Relaxed crystal structures

MgB2O4 (I-4), relaxed in HSE06:
{"group": "I-4", "cell": {"a": 4.258, "c": 6.369}, "sites": [["B", "2a", 0, 0, 0], ["B", "2c", 0, 0.5, 0.25], ["Mg", "2b", 0, 0, 0.5], ["O", "8g", 0.1486, 0.2502, 0.1261]]}

CdB2O4 (I-4), relaxed in HSE06:
{"group": "I-4", "cell": {"a": 4.469, "c": 6.486}, "sites": [["B", "2a", 0, 0, 0], ["B", "2c", 0, 0.5, 0.25], ["Cd", "2b", 0, 0, 0.5], ["O", "8g", 0.1192, 0.2474, 0.128]]}

BeB2O4 (I-4), relaxed in r2SCANh:
{"group": "I-4", "cell": {"a": 3.747, "c": 6.839}, "sites": [["B", "2a", 0, 0, 0], ["B", "2c", 0, 0.5, 0.25], ["Be", "2b", 0, 0, 0.5], ["O", "8g", 0.2, 0.2614, 0.1204]]}

CdB2O4 (Pccn), relaxed in HSE06:
{"group": "Pccn", "cell": {"a": 8.152, "b": 14.085, "c": 5.063}, "sites": [["Cd", "8e", 0.1142, 0.1491, 0.0143], ["B", "8e", 0.0341, 0.6382, 0.9721], ["B", "8e", 0.2435, 0.5512, 0.2327], ["O", "8e", 0.0883, 0.606, 0.2096], ["O", "8e", 0.1078, 0.1892, 0.5458], ["O", "8e", 0.1182, 0.6182, 0.7472], ["O", "8e", 0.2376, 0.0041, 0.9822]]}

CdB2O4 (P63), relaxed in HSE06:
{"group": "P6_3", "cell": {"a": 8.862, "c": 7.187}, "sites": [["Cd", "2a", 0, 0, 0.309], ["Cd", "6c", 0.5199, 0.4759, 0.2902], ["B", "2b", "1/3", "2/3", 0.1123], ["B", "2b", "1/3", "2/3", 0.4987], ["B", "6c", 0.1509, 0.3287, 0.0924], ["B", "6c", 0.1515, 0.3276, 0.478], ["O", "2b", "1/3", "2/3", 0.3065], ["O", "6c", 0.3041, 0.4962, 1.0407], ["O", "6c", 0.0037, 0.2972, 0.9687], ["O", "6c", 0.1858, 0.1833, 0.0748], ["O", "6c", 0.2041, 0.4935, 0.5751], ["O", "6c", 0.091, 0.3294, 0.2846]]}
